Relaxed structures from a DFT study of MoBr3 adsorbed on Mo/Si-terminated tetragonal MoSi2(110)

They can include metastable forms and reference structures, such as a clean host or a free molecule. Learned potentials proposed many of the starting structures, and made any amorphous part.

A slab (Br3Mo29Si56, net moment 1.6 μB), relaxed in rev-vdW-DF2 with the first 42 atoms held:
88
Lattice="12.0174 0 0 -6.0044 10.4182 0 0 0 22.5" pbc="T T F"
Si 10.746 0.245 6
Mo 8.155 0.744 6
Si 5.564 1.243 6
Si 3.021 1.733 6
Mo 0.43 2.232 6
Si 9.857 2.732 6
Si 7.314 3.222 6
Mo 4.723 3.721 6
Si 2.132 4.22 6
Si -0.411 4.71 6
Mo -3.002 5.209 6
Si 6.424 5.708 6
Si 3.881 6.198 6
Mo 1.29 6.697 6
Si -1.301 7.197 6
Si -3.844 7.686 6
Mo 5.583 8.186 6
Si 2.992 8.685 6
Si 0.449 9.175 6
Mo -2.142 9.674 6
Si -4.733 10.173 6
Mo 0 0 8.274
Si 9.426 0.499 8.274
Si 6.884 0.989 8.274
Mo 4.293 1.488 8.274
Si 1.702 1.988 8.274
Si -0.841 2.477 8.274
Mo 8.585 2.977 8.274
Si 5.994 3.476 8.274
Si 3.451 3.966 8.274
Mo 0.86 4.465 8.274
Si -1.731 4.964 8.274
Si 7.744 5.454 8.274
Mo 5.153 5.953 8.274
Si 2.562 6.452 8.274
Si 0.019 6.942 8.274
Mo -2.572 7.441 8.274
Si 6.854 7.941 8.274
Si 4.312 8.431 8.274
Mo 1.721 8.93 8.274
Si -0.871 9.429 8.274
Si -3.413 9.919 8.274
Mo 8.156 0.756 10.516
Mo 0.437 2.239 10.517
Mo 4.725 3.724 10.511
Mo -3 5.217 10.537
Mo 5.581 8.181 10.507
Mo -2.144 9.665 10.518
Si 10.745 0.239 10.561
Si 5.567 1.244 10.562
Si 3.023 1.73 10.557
Si 9.854 2.718 10.569
Si 7.305 3.219 10.57
Si 2.137 4.217 10.578
Si -0.395 4.71 10.565
Si 6.421 5.71 10.555
Si 3.877 6.199 10.565
Mo 1.281 6.683 10.566
Si -1.289 7.198 10.625
Si -3.842 7.686 10.57
Si 2.995 8.691 10.562
Si 0.451 9.179 10.564
Si -4.73 10.171 10.556
Mo 4.287 1.484 12.709
Si -1.729 4.851 12.714
Mo 5.155 5.954 12.709
Mo 1.738 8.965 12.709
Mo -5.99 10.414 12.706
Si 9.408 0.504 12.822
Si 6.907 0.98 12.828
Si 1.701 1.983 12.805
Si -0.812 2.408 12.805
Mo 8.592 2.966 12.759
Si 5.972 3.47 12.821
Si 3.488 3.949 12.813
Mo 0.856 4.419 12.805
Si 7.695 5.457 12.79
Si 2.589 6.486 12.826
Mo -2.586 7.452 12.809
Si 6.834 7.952 12.802
Si 4.344 8.434 12.824
Si -0.874 9.484 12.809
Si -3.404 9.926 12.793
Si 0.107 7.072 12.996
Mo -0.979 5.775 14.78
Br 9.279 3.691 15.344
Br 1.064 4.458 15.481
Br -2.639 7.552 15.481

A slab (Br3Mo29Si56), relaxed in rev-vdW-DF2 with the first 42 atoms held:
88
Lattice="12.0174 0 0 -6.0044 10.4182 0 0 0 22.5" pbc="T T F"
Si 10.746 0.245 6
Mo 8.155 0.744 6
Si 5.564 1.243 6
Si 3.021 1.733 6
Mo 0.43 2.232 6
Si 9.857 2.732 6
Si 7.314 3.222 6
Mo 4.723 3.721 6
Si 2.132 4.22 6
Si -0.411 4.71 6
Mo -3.002 5.209 6
Si 6.424 5.708 6
Si 3.881 6.198 6
Mo 1.29 6.697 6
Si -1.301 7.197 6
Si -3.844 7.686 6
Mo 5.583 8.186 6
Si 2.992 8.685 6
Si 0.449 9.175 6
Mo -2.142 9.674 6
Si -4.733 10.173 6
Mo 0 0 8.274
Si 9.426 0.499 8.274
Si 6.884 0.989 8.274
Mo 4.293 1.488 8.274
Si 1.702 1.988 8.274
Si -0.841 2.477 8.274
Mo 8.585 2.977 8.274
Si 5.994 3.476 8.274
Si 3.451 3.966 8.274
Mo 0.86 4.465 8.274
Si -1.731 4.964 8.274
Si 7.744 5.454 8.274
Mo 5.153 5.953 8.274
Si 2.562 6.452 8.274
Si 0.019 6.942 8.274
Mo -2.572 7.441 8.274
Si 6.854 7.941 8.274
Si 4.312 8.431 8.274
Mo 1.721 8.93 8.274
Si -0.871 9.429 8.274
Si -3.413 9.919 8.274
Si 9.779 2.745 10.434
Mo 8.157 0.758 10.544
Mo 0.48 2.225 10.467
Mo 4.728 3.722 10.538
Mo 9.011 5.195 10.541
Mo 1.284 6.677 10.535
Mo 5.582 8.201 10.533
Mo -2.146 9.678 10.523
Si 10.732 0.223 10.578
Si 5.565 1.24 10.581
Si 3.034 1.732 10.574
Si 7.296 3.226 10.611
Si 2.142 4.22 10.588
Si -0.417 4.733 10.579
Si 6.424 5.715 10.579
Si 3.88 6.199 10.58
Si -1.305 7.205 10.578
Si -3.85 7.691 10.575
Si 2.986 8.675 10.574
Si 0.447 9.169 10.569
Si -4.726 10.172 10.584
Si -0.924 2.491 12.326
Mo 4.295 1.493 12.731
Mo 5.159 5.968 12.728
Mo -2.586 7.455 12.725
Mo 1.709 8.903 12.719
Mo -0.023 0.07 12.811
Mo 8.662 2.958 12.826
Mo 0.812 4.411 12.814
Si 7.759 5.461 12.85
Si 2.512 6.439 12.842
Si 0.027 6.956 12.845
Si 6.819 7.981 12.837
Si -0.896 9.439 12.831
Si -3.389 9.923 12.846
Si 9.37 0.423 12.903
Si 6.907 0.968 12.856
Si 1.69 1.994 12.865
Si 5.976 3.481 12.859
Si 3.481 3.97 12.853
Si -1.763 5.043 12.897
Si 4.321 8.399 12.85
Mo -0.86 2.479 14.52
Br -0.133 0.245 15.547
Br 0.639 4.29 15.548
Br 8.833 2.94 15.56

A slab (Br3Mo29Si56, net moment 1.6 μB), relaxed in rev-vdW-DF2 with the first 42 atoms held:
88
Lattice="12.0174 0 0 -6.0044 10.4182 0 0 0 22.5" pbc="T T F"
Si 10.746 0.245 6
Mo 8.155 0.744 6
Si 5.564 1.243 6
Si 3.021 1.733 6
Mo 0.43 2.232 6
Si 9.857 2.732 6
Si 7.314 3.222 6
Mo 4.723 3.721 6
Si 2.132 4.22 6
Si -0.411 4.71 6
Mo -3.002 5.209 6
Si 6.424 5.708 6
Si 3.881 6.198 6
Mo 1.29 6.697 6
Si -1.301 7.197 6
Si -3.844 7.686 6
Mo 5.583 8.186 6
Si 2.992 8.685 6
Si 0.449 9.175 6
Mo -2.142 9.674 6
Si -4.733 10.173 6
Mo 0 0 8.274
Si 9.426 0.499 8.274
Si 6.884 0.989 8.274
Mo 4.293 1.488 8.274
Si 1.702 1.988 8.274
Si -0.841 2.477 8.274
Mo 8.585 2.977 8.274
Si 5.994 3.476 8.274
Si 3.451 3.966 8.274
Mo 0.86 4.465 8.274
Si -1.731 4.964 8.274
Si 7.744 5.454 8.274
Mo 5.153 5.953 8.274
Si 2.562 6.452 8.274
Si 0.019 6.942 8.274
Mo -2.572 7.441 8.274
Si 6.854 7.941 8.274
Si 4.312 8.431 8.274
Mo 1.721 8.93 8.274
Si -0.871 9.429 8.274
Si -3.413 9.919 8.274
Mo 8.157 0.754 10.519
Mo 0.432 2.237 10.507
Mo 9.013 5.201 10.537
Mo 1.288 6.694 10.51
Mo 5.576 8.179 10.517
Mo -2.143 9.661 10.516
Si 10.743 0.247 10.556
Si 5.562 1.239 10.564
Si 3.018 1.727 10.562
Si 9.855 2.732 10.569
Si 7.301 3.22 10.626
Mo 4.732 3.735 10.565
Si 2.136 4.22 10.565
Si -0.408 4.708 10.555
Si 6.408 5.708 10.564
Si 3.876 6.201 10.578
Si -1.291 7.199 10.569
Si -3.841 7.7 10.569
Si 2.99 8.688 10.557
Si 0.446 9.174 10.562
Si -4.732 10.179 10.561
Mo 12.003 0.005 12.706
Mo 4.275 1.453 12.708
Mo 0.859 4.464 12.709
Si 7.743 5.567 12.712
Mo 1.726 8.933 12.709
Si 9.418 0.492 12.794
Si 6.887 0.934 12.81
Si 1.669 1.984 12.823
Si -0.822 2.467 12.801
Mo 8.6 2.967 12.81
Si 3.424 3.932 12.826
Si -1.682 4.963 12.789
Mo 5.158 5.999 12.806
Si 2.526 6.47 12.812
Si 0.042 6.948 12.82
Mo -2.578 7.452 12.758
Si 6.825 8.012 12.805
Si 4.312 8.434 12.806
Si -0.896 9.438 12.829
Si -3.394 9.915 12.822
Si 5.903 3.345 12.999
Mo 6.995 4.643 14.778
Br -3.272 6.726 15.343
Br 8.646 2.859 15.482
Br 4.947 5.95 15.482

A slab (Br3Mo29Si56, net moment 1.6 μB), relaxed in rev-vdW-DF2 with the first 42 atoms held:
88
Lattice="12.0174 0 0 -6.0044 10.4182 0 0 0 22.5" pbc="T T F"
Si 10.746 0.245 6
Mo 8.155 0.744 6
Si 5.564 1.243 6
Si 3.021 1.733 6
Mo 0.43 2.232 6
Si 9.857 2.732 6
Si 7.314 3.222 6
Mo 4.723 3.721 6
Si 2.132 4.22 6
Si -0.411 4.71 6
Mo -3.002 5.209 6
Si 6.424 5.708 6
Si 3.881 6.198 6
Mo 1.29 6.697 6
Si -1.301 7.197 6
Si -3.844 7.686 6
Mo 5.583 8.186 6
Si 2.992 8.685 6
Si 0.449 9.175 6
Mo -2.142 9.674 6
Si -4.733 10.173 6
Mo 0 0 8.274
Si 9.426 0.499 8.274
Si 6.884 0.989 8.274
Mo 4.293 1.488 8.274
Si 1.702 1.988 8.274
Si -0.841 2.477 8.274
Mo 8.585 2.977 8.274
Si 5.994 3.476 8.274
Si 3.451 3.966 8.274
Mo 0.86 4.465 8.274
Si -1.731 4.964 8.274
Si 7.744 5.454 8.274
Mo 5.153 5.953 8.274
Si 2.562 6.452 8.274
Si 0.019 6.942 8.274
Mo -2.572 7.441 8.274
Si 6.854 7.941 8.274
Si 4.312 8.431 8.274
Mo 1.721 8.93 8.274
Si -0.871 9.429 8.274
Si -3.413 9.919 8.274
Mo 8.157 0.744 10.51
Mo 0.437 2.242 10.518
Mo 4.723 3.721 10.516
Mo 1.292 6.687 10.517
Mo 5.581 8.184 10.514
Mo -2.143 9.675 10.508
Si 10.743 0.243 10.562
Si 5.568 1.246 10.556
Si 3.018 1.735 10.565
Si 9.851 2.724 10.578
Si 7.312 3.22 10.595
Si 2.149 4.217 10.574
Si -0.397 4.708 10.553
Mo 9.004 5.211 10.569
Si 6.424 5.707 10.582
Si 3.876 6.2 10.568
Si -1.302 7.204 10.579
Si -3.845 7.689 10.591
Si 2.995 8.681 10.559
Si 0.445 9.175 10.555
Si -4.731 10.173 10.557
Mo 0.003 0.002 12.705
Mo 4.291 1.475 12.704
Mo 5.14 5.956 12.721
Mo 1.721 8.939 12.697
Si 9.404 0.477 12.802
Si 6.901 0.958 12.789
Si 1.675 1.988 12.837
Si -0.808 2.433 12.796
Mo 8.583 2.946 12.81
Si 5.93 3.471 12.83
Si 3.468 3.96 12.841
Mo 0.833 4.471 12.761
Si -1.685 4.958 12.751
Si 2.534 6.467 12.842
Si 0.071 6.975 12.8
Mo -2.562 7.472 12.808
Si 6.806 7.963 12.818
Si 4.327 8.427 12.828
Si -0.891 9.459 12.8
Si -3.395 9.943 12.787
Si 7.662 5.468 12.964
Mo -2.793 5.167 14.871
Br -0.14 4.642 15.373
Br 8.434 2.857 15.492
Br -2.675 7.607 15.488
